Relaxed crystal structures

BeGeN2 (I-42d), relaxed in r2SCAN:
{"group": "I-42d", "cell": {"a": 4.177, "c": 8.429}, "sites": [["Be", "4a", 0, 0, 0], ["Ge", "4b", 0, 0, 0.5], ["N", "8d", 0.2321, 0.25, 0.125]]}

BeGeN2 (P-4m2), relaxed in r2SCAN:
{"group": "P-4m2", "cell": {"a": 2.982, "c": 4.136}, "sites": [["Be", "1a", 0, 0, 0], ["Ge", "1c", 0.5, 0.5, 0.5], ["N", "2g", 0, 0.5, 0.2325]]}

BeGeN2 (Pmc21), relaxed in r2SCAN:
{"group": "Pmc2_1", "cell": {"a": 2.977, "b": 5.103, "c": 4.834}, "sites": [["Be", "2a", 0, 0.3355, 0], ["Ge", "2b", 0.5, 0.825, 0.0007], ["N", "2a", 0, 0.3472, 0.3654], ["N", "2b", 0.5, 0.825, 0.3867]]}

ZnGeN2 (Pmc21), relaxed in r2SCAN:
{"group": "Pmc2_1", "cell": {"a": 3.106, "b": 5.61, "c": 5.196}, "sites": [["Zn", "2a", 0, 0.3348, 0], ["Ge", "2b", 0.5, 0.8413, 0.0004], ["N", "2a", 0, 0.3195, 0.3925], ["N", "2b", 0.5, 0.8552, 0.3581]]}

BeGeN2 (P-42c), relaxed in r2SCAN:
{"group": "P-42c", "cell": {"a": 4.178, "c": 8.434}, "sites": [["Ge", "2e", 0, 0, 0], ["Ge", "2b", 0.5, 0, 0.25], ["Be", "2f", 0.5, 0.5, 0], ["Be", "2d", 0, 0.5, 0.25], ["N", "8n", 0.2495, 0.2674, 0.125]]}
